Relaxed structures from a DFT study of Si substituting for Al at the Σ3 (112)[1-10] symmetric tilt grain boundary in CsCl-type NiAl

They can include metastable forms and reference structures, such as a clean host or a free molecule. Learned potentials proposed many of the starting structures, and made any amorphous part.

A periodic cell (Al87Ni88Si), relaxed in r2SCAN with the first 24 atoms held:
176
Lattice="8.0999 4.9602 0 -8.0999 4.9602 0 0 0 25.9508" pbc="T T T"
Al -1.013 0.835 0
Ni -5.063 3.319 0
Ni -1.013 3.319 0
Ni 3.037 3.319 0
Al -5.063 5.794 0
Al -1.012 5.795 0
Al 3.037 5.795 0
Ni -1.012 8.279 0
Al -3.038 2.48 1.306
Al 1.012 2.48 1.306
Ni -7.088 4.926 1.26
Ni -3.038 4.926 1.26
Ni 1.012 4.926 1.26
Ni 5.063 4.926 1.26
Al -3.037 7.44 1.306
Al 1.012 7.44 1.306
Al -3.038 2.48 24.645
Al 1.012 2.48 24.645
Al -3.037 7.44 24.645
Al 1.012 7.44 24.645
Ni -7.088 4.926 24.691
Ni -3.038 4.926 24.691
Ni 1.012 4.926 24.691
Ni 5.063 4.926 24.691
Ni -1.013 1.645 2.356
Al -5.063 4.134 2.384
Al -1.013 4.135 2.387
Al 3.037 4.134 2.384
Ni -5.062 6.604 2.354
Ni -1.013 6.604 2.355
Ni 3.036 6.604 2.354
Al -1.013 9.094 2.384
Al 1.013 0.824 3.561
Ni -3.039 3.32 3.586
Ni 1.014 3.32 3.586
Ni 5.063 3.321 3.582
Al -3.037 5.784 3.564
Al 1.011 5.784 3.564
Al 5.06 5.784 3.561
Ni 1.012 8.281 3.583
Al -1.013 2.484 4.729
Al 3.039 2.48 4.729
Ni -5.064 4.964 4.735
Ni -1.014 4.966 4.744
Ni 3.036 4.964 4.735
Ni 7.086 4.968 4.732
Al -1.014 7.441 4.729
Al 3.034 7.44 4.729
Ni 1.013 1.663 5.882
Al -3.04 4.135 5.916
Al 1.013 4.135 5.916
Al 5.062 4.134 5.911
Ni -3.036 6.623 5.889
Ni 1.008 6.623 5.89
Ni 5.06 6.623 5.882
Al 1.011 9.094 5.911
Al -1.013 0.817 7.063
Ni -5.069 3.277 7.101
Ni -1.013 3.291 7.098
Ni 3.042 3.277 7.1
Al -5.063 5.766 7.066
Al -1.014 5.775 7.084
Al 3.036 5.766 7.066
Ni -1.013 8.246 7.094
Ni -7.092 4.942 8.237
Ni -3.042 4.936 8.249
Ni 1.016 4.936 8.248
Ni 5.065 4.941 8.237
Al -3.039 2.464 8.254
Al 1.012 2.465 8.253
Al -3.036 7.423 8.259
Al 1.008 7.423 8.259
Ni -1.013 1.628 9.398
Al -5.08 4.107 9.423
Al -1.013 4.123 9.428
Al 3.053 4.107 9.422
Ni -5.069 6.571 9.392
Ni 3.041 6.571 9.392
Al -1.013 9.09 9.399
Ni -1.014 6.602 9.453
Al 1.005 0.804 10.596
Ni -3.038 3.293 10.63
Ni 1.011 3.293 10.63
Al -3.055 5.756 10.582
Al 1.028 5.756 10.582
Al 5.068 5.765 10.596
Ni 5.122 3.278 10.668
Ni 0.951 8.237 10.668
Si -1.014 7.416 11.643
Al -1.014 2.453 11.679
Al 3.043 2.465 11.666
Ni 7.087 4.896 11.719
Ni -5.068 4.978 11.714
Ni 3.042 4.978 11.713
Ni -1.013 5.064 11.723
Al 3.029 7.425 11.666
Ni -2.981 6.624 12.934
Ni 0.95 6.625 12.934
Ni 1.015 1.653 12.974
Al -3.036 4.136 12.975
Al 1.008 4.136 12.975
Al 5.052 4.147 12.994
Ni 5.055 6.614 12.973
Al 1.02 9.107 12.994
Ni -5.061 5.024 14.233
Ni -1.014 5.011 14.243
Ni 3.032 5.024 14.233
Ni 7.086 5.041 14.25
Al -1.015 7.482 14.238
Al -1.015 2.513 14.287
Al 3.045 2.507 14.276
Al 3.026 7.468 14.276
Ni -3.045 3.341 15.331
Ni 1.016 3.341 15.331
Ni 5.074 3.333 15.327
Al -3.036 5.81 15.347
Al 1.007 5.81 15.346
Ni 0.996 8.293 15.327
Al 1.015 0.85 15.362
Al 5.057 5.81 15.362
Al -5.068 4.154 16.533
Al -1.014 4.157 16.537
Al 3.04 4.154 16.533
Ni -1.014 6.626 16.538
Al -1.014 9.117 16.536
Ni -1.014 1.658 16.558
Ni -5.06 6.618 16.55
Ni 3.031 6.618 16.551
Al -3.042 2.495 17.7
Al 1.014 2.495 17.7
Ni -7.089 4.97 17.712
Ni -3.04 4.972 17.705
Ni 1.013 4.972 17.705
Ni 5.061 4.97 17.712
Al -3.037 7.454 17.698
Al 1.009 7.454 17.698
Al -1.014 0.836 18.887
Ni -5.066 3.307 18.856
Ni -1.013 3.307 18.853
Ni 3.039 3.307 18.856
Al -5.063 5.795 18.883
Al -1.014 5.796 18.878
Al 3.035 5.795 18.883
Ni -1.013 8.268 18.856
Al -3.039 4.153 20.036
Al 1.011 4.153 20.036
Al 5.062 4.153 20.04
Al 1.011 9.113 20.04
Ni 1.012 1.681 20.067
Ni -3.037 6.641 20.065
Ni 1.009 6.64 20.065
Ni 5.06 6.641 20.067
Al -1.014 2.495 21.223
Al 3.037 2.494 21.223
Ni -5.064 4.979 21.214
Ni -1.014 4.98 21.212
Ni 3.036 4.979 21.214
Ni 7.086 4.98 21.217
Al -1.013 7.455 21.223
Al 3.036 7.455 21.223
Al 1.012 0.833 22.389
Ni -3.038 3.33 22.367
Ni 1.012 3.329 22.367
Ni 5.062 3.329 22.368
Al -3.038 5.793 22.388
Al 1.011 5.793 22.388
Al 5.061 5.793 22.389
Ni 1.012 8.289 22.368
Ni -1.013 1.649 23.596
Al -5.063 4.14 23.566
Al -1.013 4.14 23.565
Al 3.037 4.14 23.566
Ni -5.062 6.609 23.596
Ni -1.013 6.609 23.596
Ni 3.037 6.609 23.596
Al -1.013 9.1 23.566

A periodic cell (Al87Ni88Si), relaxed in r2SCAN with the first 24 atoms held:
176
Lattice="8.0999 4.9602 0 -8.0999 4.9602 0 0 0 25.9508" pbc="T T T"
Al -1.013 0.835 0
Ni -5.063 3.319 0
Ni -1.013 3.319 0
Ni 3.037 3.319 0
Al -5.063 5.794 0
Al -1.012 5.795 0
Al 3.037 5.795 0
Ni -1.012 8.279 0
Al -3.038 2.48 1.306
Al 1.012 2.48 1.306
Ni -7.088 4.926 1.26
Ni -3.038 4.926 1.26
Ni 1.012 4.926 1.26
Ni 5.063 4.926 1.26
Al -3.037 7.44 1.306
Al 1.012 7.44 1.306
Al -3.038 2.48 24.645
Al 1.012 2.48 24.645
Al -3.037 7.44 24.645
Al 1.012 7.44 24.645
Ni -7.088 4.926 24.691
Ni -3.038 4.926 24.691
Ni 1.012 4.926 24.691
Ni 5.063 4.926 24.691
Ni -1.013 1.647 2.354
Al -5.063 4.138 2.385
Al -1.013 4.138 2.385
Al 3.038 4.137 2.384
Ni -5.063 6.607 2.356
Ni -1.014 6.607 2.356
Ni 3.036 6.607 2.354
Al -1.013 9.097 2.385
Al 1.012 0.829 3.561
Ni -3.038 3.326 3.584
Ni 1.014 3.325 3.583
Ni 5.062 3.326 3.584
Al -3.038 5.79 3.565
Al 1.012 5.789 3.562
Al 5.062 5.789 3.56
Ni 1.011 8.286 3.583
Al -1.012 2.489 4.726
Al 3.038 2.489 4.73
Ni -5.065 4.973 4.737
Ni -1.012 4.973 4.737
Ni 3.037 4.973 4.734
Ni 7.086 4.973 4.734
Al -1.014 7.449 4.731
Al 3.036 7.449 4.726
Ni 1.011 1.671 5.883
Al -3.038 4.149 5.914
Al 1.015 4.144 5.913
Al 5.062 4.145 5.912
Ni -3.038 6.636 5.893
Ni 1.012 6.631 5.883
Ni 5.062 6.637 5.878
Al 1.008 9.104 5.913
Al -1.014 0.824 7.064
Ni -5.065 3.298 7.091
Ni -1.01 3.298 7.091
Ni 3.041 3.295 7.104
Al -5.066 5.784 7.068
Al -1.011 5.784 7.068
Al 3.038 5.784 7.064
Ni -1.017 8.256 7.104
Al -3.038 2.489 8.245
Ni -7.095 4.949 8.245
Ni 1.019 4.95 8.244
Ni -3.038 4.969 8.246
Ni 5.062 4.962 8.235
Al 1.011 2.476 8.251
Al -3.038 7.449 8.277
Al 1.012 7.436 8.251
Ni -1.016 1.638 9.392
Al -5.063 4.137 9.415
Al -1.012 4.137 9.414
Al 3.046 4.133 9.423
Ni -5.071 6.595 9.397
Ni -1.006 6.595 9.396
Ni 3.039 6.598 9.392
Al -1.022 9.093 9.423
Al 0.995 0.817 10.598
Ni -3.038 3.331 10.627
Ni 1.01 3.311 10.619
Al -3.038 5.803 10.601
Al 1.029 5.777 10.598
Al 5.062 5.812 10.564
Ni 1.014 8.271 10.619
Ni 5.062 3.357 10.731
Al -1.016 2.486 11.67
Al 3.015 2.474 11.667
Ni -5.065 4.999 11.713
Ni -1.01 4.999 11.713
Ni 3.091 4.985 11.733
Ni 7.034 4.984 11.733
Al -0.992 7.434 11.667
Al 3.04 7.446 11.669
Ni 1.001 1.645 12.974
Al -3.038 4.144 12.975
Al 1.014 4.131 12.975
Si 5.062 4.157 12.975
Ni 1.019 6.606 12.973
Ni 5.06 6.558 12.974
Ni -3.04 6.69 12.974
Al 1.009 9.091 12.975
Ni -5.066 4.995 14.236
Ni -1.011 4.995 14.236
Ni 3.09 4.98 14.214
Ni 7.032 4.98 14.215
Al -1.017 2.483 14.281
Al 3.014 2.469 14.283
Al -0.993 7.43 14.283
Al 3.039 7.442 14.281
Ni 5.061 3.354 15.218
Ni -3.039 3.329 15.323
Ni 1.008 3.309 15.331
Al -3.039 5.801 15.349
Ni 1.013 8.269 15.331
Al 0.994 0.814 15.351
Al 1.028 5.775 15.351
Al 5.061 5.81 15.385
Al -5.064 4.135 16.535
Al -1.013 4.136 16.535
Al 3.046 4.131 16.526
Al -1.023 9.091 16.526
Ni -1.016 1.636 16.558
Ni -5.072 6.593 16.554
Ni -1.007 6.593 16.554
Ni 3.038 6.596 16.558
Al -3.039 2.488 17.704
Al 1.011 2.474 17.699
Ni -7.096 4.948 17.706
Ni 1.019 4.948 17.706
Ni -3.038 4.967 17.704
Ni 5.062 4.96 17.715
Al -3.039 7.447 17.673
Al 1.012 7.434 17.699
Ni 3.041 3.294 18.846
Ni -1.018 8.254 18.846
Al -1.015 0.822 18.886
Ni -5.066 3.296 18.86
Ni -1.011 3.296 18.86
Al -5.066 5.783 18.882
Al -1.011 5.782 18.881
Al 3.038 5.782 18.886
Al -3.039 4.147 20.037
Al 1.015 4.142 20.037
Al 5.061 4.144 20.038
Al 1.008 9.102 20.037
Ni 1.01 1.67 20.067
Ni -3.039 6.634 20.056
Ni 1.012 6.63 20.067
Ni 5.061 6.635 20.071
Al -1.012 2.488 21.225
Al 3.038 2.487 21.22
Ni -5.066 4.971 21.212
Ni -1.012 4.972 21.212
Ni 3.037 4.972 21.216
Ni 7.086 4.972 21.216
Al -1.015 7.447 21.22
Al 3.035 7.448 21.225
Al 1.012 0.828 22.389
Ni -3.038 3.325 22.366
Ni 1.014 3.324 22.367
Ni 5.062 3.324 22.366
Al -3.038 5.789 22.385
Al 1.012 5.788 22.389
Al 5.062 5.788 22.39
Ni 1.01 8.284 22.367
Ni -1.013 1.646 23.597
Al -5.063 4.137 23.565
Al -1.013 4.137 23.566
Al 3.037 4.136 23.566
Ni -5.062 6.607 23.595
Ni -1.013 6.606 23.594
Ni 3.037 6.607 23.597
Al -1.013 9.097 23.566

A periodic cell (Al87Ni88Si), relaxed in r2SCAN with the first 24 atoms held:
176
Lattice="8.0999 4.9602 0 -8.0999 4.9602 0 0 0 25.9508" pbc="T T T"
Al -1.013 0.835 0
Ni -5.063 3.319 0
Ni -1.013 3.319 0
Ni 3.037 3.319 0
Al -5.063 5.794 0
Al -1.012 5.795 0
Al 3.037 5.795 0
Ni -1.012 8.279 0
Al -3.038 2.48 1.306
Al 1.012 2.48 1.306
Ni -7.088 4.926 1.26
Ni -3.038 4.926 1.26
Ni 1.012 4.926 1.26
Ni 5.063 4.926 1.26
Al -3.037 7.44 1.306
Al 1.012 7.44 1.306
Al -3.038 2.48 24.645
Al 1.012 2.48 24.645
Al -3.037 7.44 24.645
Al 1.012 7.44 24.645
Ni -7.088 4.926 24.691
Ni -3.038 4.926 24.691
Ni 1.012 4.926 24.691
Ni 5.063 4.926 24.691
Ni -1.012 1.647 2.357
Al -5.062 4.138 2.387
Al -1.014 4.138 2.387
Al 3.037 4.138 2.382
Ni -5.063 6.608 2.352
Ni -1.014 6.607 2.353
Ni 3.035 6.607 2.357
Al -1.012 9.098 2.383
Al 1.015 0.829 3.562
Ni -3.038 3.328 3.591
Ni 1.013 3.325 3.582
Ni 5.062 3.33 3.579
Al -3.039 5.79 3.562
Al 1.008 5.789 3.563
Al 5.062 5.793 3.562
Ni 1.011 8.286 3.582
Al -1.011 2.49 4.729
Al 3.038 2.489 4.724
Ni -5.06 4.973 4.742
Ni -1.018 4.973 4.742
Ni 3.034 4.976 4.73
Ni 7.089 4.976 4.73
Al -1.015 7.449 4.725
Al 3.034 7.45 4.73
Ni 1.019 1.668 5.886
Al 1.011 4.142 5.912
Al -3.039 4.152 5.933
Al 5.062 4.153 5.905
Ni -3.039 6.637 5.88
Ni 1.003 6.628 5.887
Ni 5.061 6.643 5.886
Al 1.012 9.102 5.912
Al -1.01 0.824 7.063
Ni -5.069 3.292 7.098
Ni -1.008 3.292 7.096
Ni 3.04 3.295 7.088
Al -5.058 5.782 7.073
Al -1.019 5.782 7.073
Al 3.034 5.784 7.064
Ni -1.016 8.255 7.088
Ni -7.089 4.945 8.242
Ni 1.012 4.945 8.241
Ni 5.062 4.97 8.235
Al -3.039 7.459 8.228
Al -3.038 2.488 8.258
Al 1.03 2.467 8.255
Ni -3.039 4.982 8.317
Al 0.992 7.427 8.255
Ni -1.007 1.636 9.393
Al -5.08 4.125 9.405
Al -0.997 4.124 9.404
Al 3.041 4.137 9.412
Ni -4.998 6.582 9.425
Ni -1.081 6.581 9.425
Ni 3.028 6.597 9.393
Al -1.018 9.097 9.413
Al 1.025 0.834 10.591
Ni 1.007 3.326 10.617
Ni 5.062 3.253 10.618
Ni -3.038 3.402 10.625
Si -3.039 5.799 10.587
Al 0.998 5.794 10.591
Al 5.062 5.793 10.586
Ni 1.016 8.286 10.617
Al -1.021 2.5 11.665
Al 3.018 2.515 11.677
Ni -4.988 5.04 11.679
Ni -1.088 5.039 11.679
Ni 3.033 5.016 11.706
Ni 7.091 5.016 11.706
Al -0.996 7.475 11.677
Al 3.044 7.46 11.664
Ni -3.04 6.596 12.902
Ni 1.009 1.658 12.97
Al -3.039 4.122 12.998
Al 0.996 4.144 12.962
Al 5.061 4.131 12.964
Ni 1.01 6.618 12.97
Ni 5.06 6.605 12.966
Al 1.026 9.104 12.963
Ni -5.068 4.991 14.223
Ni -1.01 4.991 14.223
Ni 3.035 4.99 14.226
Ni 7.086 4.991 14.226
Al -1.015 2.476 14.278
Al 3.041 2.477 14.276
Al -1.02 7.438 14.276
Al 3.036 7.436 14.278
Ni -3.04 3.311 15.332
Ni 1.011 3.317 15.317
Ni 5.061 3.316 15.322
Al -3.039 5.786 15.342
Ni 1.01 8.278 15.317
Al 1.011 0.826 15.352
Al 1.011 5.786 15.352
Al 5.061 5.782 15.354
Al -5.065 4.134 16.529
Al -1.013 4.135 16.529
Al 3.037 4.134 16.53
Ni -5.062 6.597 16.55
Ni -1.016 6.597 16.55
Al -1.014 9.094 16.53
Ni -1.015 1.636 16.553
Ni 3.036 6.596 16.554
Al -3.039 2.475 17.699
Al 1.012 2.476 17.694
Ni -7.088 4.952 17.704
Ni -3.038 4.951 17.702
Ni 1.012 4.952 17.704
Ni 5.061 4.952 17.71
Al -3.039 7.435 17.695
Al 1.01 7.437 17.694
Al -1.013 0.819 18.883
Ni -5.065 3.292 18.853
Ni -1.012 3.292 18.853
Ni 3.037 3.291 18.853
Al -5.063 5.779 18.88
Al -1.014 5.779 18.88
Al 3.036 5.779 18.883
Ni -1.014 8.251 18.853
Al -3.039 4.141 20.035
Al 1.012 4.141 20.036
Al 5.061 4.14 20.038
Al 1.011 9.101 20.036
Ni 1.012 1.669 20.064
Ni -3.039 6.628 20.064
Ni 1.01 6.629 20.064
Ni 5.061 6.628 20.065
Al -1.013 2.485 21.222
Al 3.037 2.485 21.222
Ni -5.064 4.97 21.212
Ni -1.014 4.97 21.212
Ni 3.036 4.969 21.213
Ni 7.086 4.969 21.213
Al -1.014 7.445 21.222
Al 3.036 7.445 21.222
Al 1.012 0.827 22.388
Ni -3.038 3.323 22.366
Ni 1.012 3.323 22.366
Ni 5.062 3.323 22.367
Al -3.038 5.787 22.388
Al 1.012 5.787 22.388
Al 5.062 5.787 22.389
Ni 1.012 8.284 22.366
Ni -1.013 1.646 23.596
Al -5.063 4.136 23.565
Al -1.013 4.136 23.565
Al 3.037 4.136 23.566
Ni -5.062 6.606 23.596
Ni -1.013 6.606 23.596
Ni 3.037 6.607 23.596
Al -1.013 9.097 23.565

A periodic cell (Al87Ni88Si), relaxed in r2SCAN with the first 24 atoms held:
176
Lattice="8.0999 4.9602 0 -8.0999 4.9602 0 0 0 25.9508" pbc="T T T"
Al -1.013 0.835 0
Ni -5.063 3.319 0
Ni -1.013 3.319 0
Ni 3.037 3.319 0
Al -5.063 5.794 0
Al -1.012 5.795 0
Al 3.037 5.795 0
Ni -1.012 8.279 0
Al -3.038 2.48 1.306
Al 1.012 2.48 1.306
Ni -7.088 4.926 1.26
Ni -3.038 4.926 1.26
Ni 1.012 4.926 1.26
Ni 5.063 4.926 1.26
Al -3.037 7.44 1.306
Al 1.012 7.44 1.306
Al -3.038 2.48 24.645
Al 1.012 2.48 24.645
Al -3.037 7.44 24.645
Al 1.012 7.44 24.645
Ni -7.088 4.926 24.691
Ni -3.038 4.926 24.691
Ni 1.012 4.926 24.691
Ni 5.063 4.926 24.691
Ni -1.013 1.647 2.352
Al -5.065 4.135 2.386
Al -1.013 4.138 2.385
Al 3.039 4.135 2.385
Ni -5.064 6.605 2.353
Ni -1.013 6.608 2.361
Ni 3.037 6.605 2.353
Al -1.013 9.095 2.385
Al 1.011 0.825 3.56
Ni -3.04 3.324 3.581
Ni 1.014 3.324 3.58
Ni 5.066 3.322 3.589
Al -3.041 5.786 3.564
Al 1.014 5.786 3.564
Al 5.062 5.785 3.56
Ni 1.008 8.282 3.589
Al -1.013 2.491 4.722
Al 3.037 2.479 4.728
Ni -5.072 4.961 4.74
Ni -1.014 4.978 4.738
Ni 3.044 4.961 4.739
Ni 7.086 4.971 4.732
Al -1.014 7.449 4.748
Al 3.036 7.439 4.728
Ni 1.008 1.663 5.878
Al -3.04 4.136 5.912
Al 1.013 4.136 5.912
Al 5.067 4.134 5.922
Ni -3.043 6.621 5.887
Ni 1.015 6.62 5.886
Ni 5.064 6.623 5.877
Al 1.005 9.094 5.922
Al -1.014 0.829 7.043
Ni -5.061 3.273 7.094
Ni -1.013 3.291 7.096
Ni 3.034 3.273 7.094
Al -5.083 5.76 7.073
Al -1.014 5.779 7.073
Al 3.056 5.76 7.072
Ni -1.014 8.273 7.177
Ni -3.042 4.937 8.243
Ni 1.016 4.936 8.243
Al -3.056 7.41 8.241
Al 1.029 7.41 8.241
Al -3.033 2.462 8.251
Al 1.006 2.462 8.252
Ni -7.156 4.913 8.284
Ni 5.129 4.914 8.283
Ni -1.014 1.556 9.388
Al -5.07 4.132 9.412
Al -1.013 4.127 9.411
Al 3.044 4.131 9.412
Ni -5.066 6.594 9.394
Ni 3.038 6.594 9.393
Ni -1.014 6.654 9.398
Si -1.013 9.082 9.419
Al 1.029 0.843 10.601
Ni -3.042 3.322 10.622
Ni 1.016 3.322 10.622
Ni 5.119 3.336 10.586
Al -3.036 5.788 10.588
Al 1.009 5.788 10.588
Al 5.043 5.803 10.601
Ni 0.955 8.296 10.586
Ni 7.087 4.95 11.625
Al -1.014 2.461 11.66
Al 3.058 2.502 11.661
Ni -5.061 5.012 11.712
Ni -1.013 4.978 11.702
Ni 3.034 5.012 11.712
Al -1.014 7.418 11.692
Al 3.015 7.462 11.661
Ni 1.014 1.655 12.97
Al -3.039 4.137 12.971
Al 1.011 4.137 12.971
Al 5.065 4.138 12.963
Ni -3.037 6.614 12.975
Ni 1.006 6.614 12.975
Ni 5.055 6.615 12.97
Al 1.007 9.098 12.963
Ni -5.066 5.008 14.226
Ni -1.015 5.022 14.228
Ni 3.037 5.008 14.227
Ni 7.085 5.023 14.195
Al -1.015 2.508 14.274
Al 3.036 2.495 14.274
Al -1.015 7.464 14.289
Al 3.034 7.455 14.274
Al 1.008 0.839 15.35
Ni -3.041 3.33 15.325
Ni 1.011 3.329 15.325
Ni 5.059 3.332 15.322
Ni 1.011 8.293 15.322
Al -3.041 5.799 15.357
Al 1.012 5.799 15.357
Al 5.063 5.799 15.35
Ni -1.014 1.656 16.549
Al -5.065 4.148 16.531
Al 3.036 4.148 16.532
Al -1.014 4.151 16.532
Al -1.014 9.115 16.522
Ni -5.067 6.611 16.552
Ni -1.014 6.614 16.555
Ni 3.038 6.611 16.552
Al -3.038 2.489 17.697
Al 1.01 2.489 17.697
Ni -7.091 4.965 17.703
Ni -3.039 4.965 17.709
Ni 1.012 4.965 17.709
Ni 5.064 4.965 17.703
Al -3.04 7.45 17.696
Al 1.012 7.45 17.696
Ni -1.014 8.265 18.85
Al -1.014 0.832 18.88
Ni -5.063 3.302 18.854
Ni -1.014 3.305 18.857
Ni 3.036 3.302 18.854
Al -5.065 5.79 18.882
Al -1.014 5.792 18.883
Al 3.038 5.79 18.882
Al -3.039 4.15 20.038
Al 1.012 4.15 20.038
Al 5.062 4.15 20.035
Al 1.011 9.11 20.035
Ni 1.01 1.678 20.065
Ni -3.04 6.638 20.065
Ni 1.012 6.638 20.064
Ni 5.062 6.638 20.065
Al -1.013 2.492 21.223
Al 3.036 2.492 21.223
Ni -5.065 4.976 21.214
Ni -1.014 4.977 21.213
Ni 3.037 4.976 21.214
Ni 7.086 4.977 21.212
Al -1.014 7.453 21.221
Al 3.037 7.452 21.222
Al 1.011 0.831 22.388
Ni -3.038 3.328 22.367
Ni 1.012 3.328 22.367
Ni 5.062 3.328 22.366
Al -3.039 5.792 22.388
Al 1.012 5.791 22.388
Al 5.062 5.791 22.388
Ni 1.012 8.288 22.366
Ni -1.013 1.648 23.596
Al -5.063 4.139 23.566
Al -1.013 4.139 23.566
Al 3.037 4.139 23.566
Ni -5.063 6.609 23.596
Ni -1.013 6.608 23.594
Ni 3.037 6.609 23.596
Al -1.013 9.099 23.565

A slab (Al87Ni88Si), relaxed in r2SCAN with the first 24 atoms held:
176
Lattice="8.0999 4.9602 0 -8.0999 4.9602 0 0 0 37.57" pbc="T T F"
Al -3.037 2.486 18.064
Al 1.013 2.486 18.064
Ni -7.087 4.933 18.107
Ni -3.037 4.933 18.107
Ni 1.013 4.933 18.107
Ni 5.063 4.933 18.107
Al -3.037 7.446 18.064
Al 1.013 7.446 18.064
Al -1.012 0.849 19.371
Ni -5.062 3.335 19.375
Ni -1.012 3.335 19.375
Ni 3.038 3.335 19.375
Al -5.062 5.809 19.371
Al -1.012 5.809 19.371
Al 3.038 5.809 19.371
Ni -1.012 8.295 19.375
Ni -7.087 4.955 20.629
Ni -3.037 4.955 20.629
Ni 1.013 4.955 20.629
Ni 5.063 4.955 20.629
Al -3.037 2.508 20.678
Al 1.013 2.507 20.678
Al -3.037 7.468 20.678
Al 1.013 7.468 20.678
Al -3.038 4.105 6.503
Al 1.012 4.105 6.503
Al 5.061 4.105 6.503
Al 1.012 9.065 6.503
Ni 1.012 1.576 6.651
Ni -3.038 6.536 6.651
Ni 1.012 6.536 6.651
Ni 5.062 6.536 6.651
Al -1.013 2.482 7.501
Al 3.037 2.482 7.501
Al -1.013 7.442 7.501
Al 3.037 7.442 7.501
Ni -5.064 4.984 7.604
Ni -1.014 4.984 7.604
Ni 3.036 4.984 7.604
Ni 7.086 4.984 7.604
Al 1.012 0.809 8.839
Ni -3.037 3.289 8.805
Ni 1.013 3.289 8.805
Ni 5.063 3.289 8.805
Al -3.038 5.769 8.839
Al 1.012 5.769 8.839
Al 5.062 5.769 8.839
Ni 1.013 8.249 8.805
Ni -1.012 1.684 9.946
Al -5.062 4.148 9.935
Al -1.012 4.148 9.935
Al 3.038 4.148 9.935
Ni -5.062 6.644 9.946
Ni -1.012 6.644 9.946
Ni 3.038 6.644 9.946
Al -1.012 9.108 9.935
Al -3.037 2.474 11.135
Al 1.013 2.474 11.135
Ni -7.087 4.944 11.144
Ni -3.037 4.944 11.144
Ni 1.013 4.944 11.144
Ni 5.063 4.944 11.144
Al -3.037 7.434 11.135
Al 1.013 7.434 11.135
Al -1.012 0.831 12.292
Ni -5.062 3.304 12.279
Ni -1.012 3.304 12.279
Ni 3.038 3.304 12.279
Al -5.062 5.791 12.292
Al -1.012 5.791 12.292
Al 3.038 5.791 12.292
Ni -1.012 8.264 12.279
Ni 1.013 1.666 13.48
Al -3.037 4.141 13.465
Al 1.013 4.141 13.465
Al 5.063 4.141 13.465
Ni -3.037 6.626 13.48
Ni 1.013 6.626 13.48
Ni 5.063 6.626 13.48
Al 1.013 9.101 13.465
Al -1.012 2.484 14.644
Al 3.038 2.484 14.644
Ni -5.061 4.968 14.627
Ni -1.011 4.968 14.628
Ni 3.038 4.968 14.627
Ni 7.088 4.968 14.628
Al -1.011 7.445 14.644
Al 3.038 7.445 14.644
Al 1.013 0.831 15.806
Ni -3.036 3.327 15.789
Ni 1.014 3.327 15.789
Ni 5.064 3.327 15.789
Al -3.037 5.791 15.806
Al 1.013 5.791 15.806
Al 5.063 5.791 15.806
Ni 1.014 8.287 15.789
Ni -1.012 1.651 17.018
Al -5.062 4.142 16.985
Al -1.012 4.141 16.985
Al 3.038 4.142 16.985
Ni -5.062 6.612 17.018
Ni -1.012 6.611 17.018
Ni 3.038 6.612 17.018
Al -1.012 9.101 16.985
Ni -1.012 1.669 21.724
Ni -5.062 6.629 21.723
Ni -1.012 6.629 21.723
Ni 3.039 6.629 21.723
Al -5.062 4.16 21.757
Al -1.012 4.159 21.757
Al 3.038 4.16 21.756
Al -1.012 9.121 21.76
Al 1.012 0.85 22.935
Al -3.037 5.81 22.931
Al 1.013 5.81 22.931
Al 5.065 5.81 22.935
Ni -3.035 3.346 22.958
Ni 1.012 3.346 22.958
Ni 5.062 3.347 22.956
Ni 1.015 8.307 22.956
Al -1.012 2.504 24.093
Al 3.037 2.504 24.09
Ni -5.06 4.991 24.103
Ni -1.011 4.99 24.105
Ni 3.037 4.992 24.103
Ni 7.088 4.988 24.115
Al -1.012 7.464 24.088
Al 3.04 7.465 24.09
Ni 1.012 1.69 25.278
Al -3.036 4.169 25.286
Al 1.013 4.169 25.286
Al 5.06 4.169 25.285
Ni -3.04 6.648 25.267
Ni 1.017 6.648 25.267
Ni 5.064 6.651 25.279
Al 1.017 9.13 25.285
Al -1.012 0.855 26.439
Ni -5.058 3.315 26.434
Ni -1.012 3.324 26.435
Ni 3.034 3.314 26.434
Al -5.062 5.809 26.434
Al -1.012 5.811 26.431
Al 3.038 5.809 26.434
Ni -1.012 8.277 26.422
Al -3.033 2.523 27.644
Al 1.009 2.523 27.644
Ni -7.086 5.022 27.622
Ni -3.038 5.015 27.622
Ni 1.015 5.015 27.622
Ni 5.063 5.022 27.622
Al -3.04 7.483 27.625
Al 1.016 7.483 27.625
Al -5.069 4.142 28.732
Al 3.045 4.142 28.733
Al -1.012 9.11 28.714
Ni -1.012 1.661 28.782
Al -1.012 4.158 28.75
Ni -5.061 6.623 28.764
Ni -1.012 6.647 28.751
Ni 3.037 6.623 28.764
Ni 5.089 3.342 29.977
Ni -3.034 3.373 29.972
Ni 1.007 3.373 29.972
Ni 0.984 8.302 29.977
Al 1 0.855 30.075
Al -3.038 5.83 30.06
Al 1.014 5.83 30.06
Al 5.075 5.816 30.076
Ni 7.087 4.822 30.931
Ni -5.063 4.921 30.911
Ni 3.038 4.921 30.911
Ni -1.012 4.997 30.942
Si -1.013 7.426 30.966
Al -1.013 2.51 31.066
Al 3.024 2.489 31.066
Al 3.05 7.449 31.066
